Relaxed structures from a DFT study of the gas-phase oxidative addition Ru(Me-amd)2(CO) + NH3 → RuH(Me-amd)2(NH2)(CO); Me-amd: N,N'-dimethylacetamidinate

They can include metastable forms and fragments. Learned potentials proposed many of the starting structures.

A free molecule (9 C, 21 H, 5 N, 1 O and 1 Ru atoms, singlet), relaxed in ωB97X-D3(BJ):
37
pbc="F F F"
Ru -0.767 -0.656 0.221
C 2.107 0.888 -0.198
H 2.627 -0.03 -0.529
H 2.827 1.504 0.368
H 1.829 1.454 -1.103
N 0.929 0.569 0.558
C 0.852 0.448 1.87
C 1.915 0.852 2.856
H 2.477 1.721 2.488
H 2.628 0.025 3.008
H 1.477 1.108 3.829
N -0.301 -0.124 2.184
C -0.693 -0.656 3.458
H -0.505 -1.745 3.513
H -0.157 -0.177 4.295
H -1.773 -0.499 3.615
C -1.449 2.34 -0.86
H -2.287 2.57 -0.184
H -0.526 2.727 -0.391
H -1.615 2.888 -1.803
N -1.378 0.917 -1.074
C -0.834 0.344 -2.14
C -0.565 1.031 -3.451
H 0.349 1.641 -3.38
H -1.398 1.698 -3.715
H -0.432 0.301 -4.26
N -0.533 -0.898 -1.836
C 0.091 -1.904 -2.652
H 0.782 -2.478 -2.015
H -0.652 -2.607 -3.072
H 0.667 -1.47 -3.486
C -2.201 -1.848 0.18
O -3.057 -2.608 0.156
H -1.969 0.095 0.854
N 0.465 -2.21 0.593
H 1.028 -2.085 1.428
H 0.042 -3.127 0.677

The reactants' complex (9 C, 21 H, 5 N, 1 O and 1 Ru atoms, singlet), relaxed in ωB97X-D3(BJ):
37
pbc="F F F"
Ru 0.209 -0.221 -1.163
C 2.736 -2.04 -0.092
H 3.756 -1.896 0.308
H 2.217 -2.77 0.559
H 2.834 -2.504 -1.085
N 2.008 -0.802 -0.222
C 1.86 0.062 0.772
C 2.548 -0.052 2.107
H 3.517 -0.561 2.02
H 1.918 -0.642 2.793
H 2.703 0.937 2.56
N 0.955 0.993 0.477
C 0.375 1.843 1.487
H 1.122 2.471 2.007
H -0.18 1.277 2.262
H -0.346 2.522 1.007
C -2.397 1.68 -1.915
H -3.459 1.765 -1.629
H -2.364 1.532 -3.009
H -1.92 2.656 -1.702
N -1.718 0.606 -1.249
C -2.135 -0.074 -0.194
C -3.419 0.15 0.561
H -3.224 0.736 1.474
H -3.86 -0.81 0.866
H -4.157 0.692 -0.043
N -1.219 -0.972 0.141
C -1.187 -1.721 1.364
H -0.643 -2.665 1.203
H -2.195 -1.977 1.734
H -0.664 -1.177 2.177
C -0.069 -1.482 -2.444
O -0.22 -2.306 -3.247
N 1.481 1.025 -2.361
H 1.056 1.477 -3.162
H 1.783 1.733 -1.696
H 2.302 0.516 -2.669
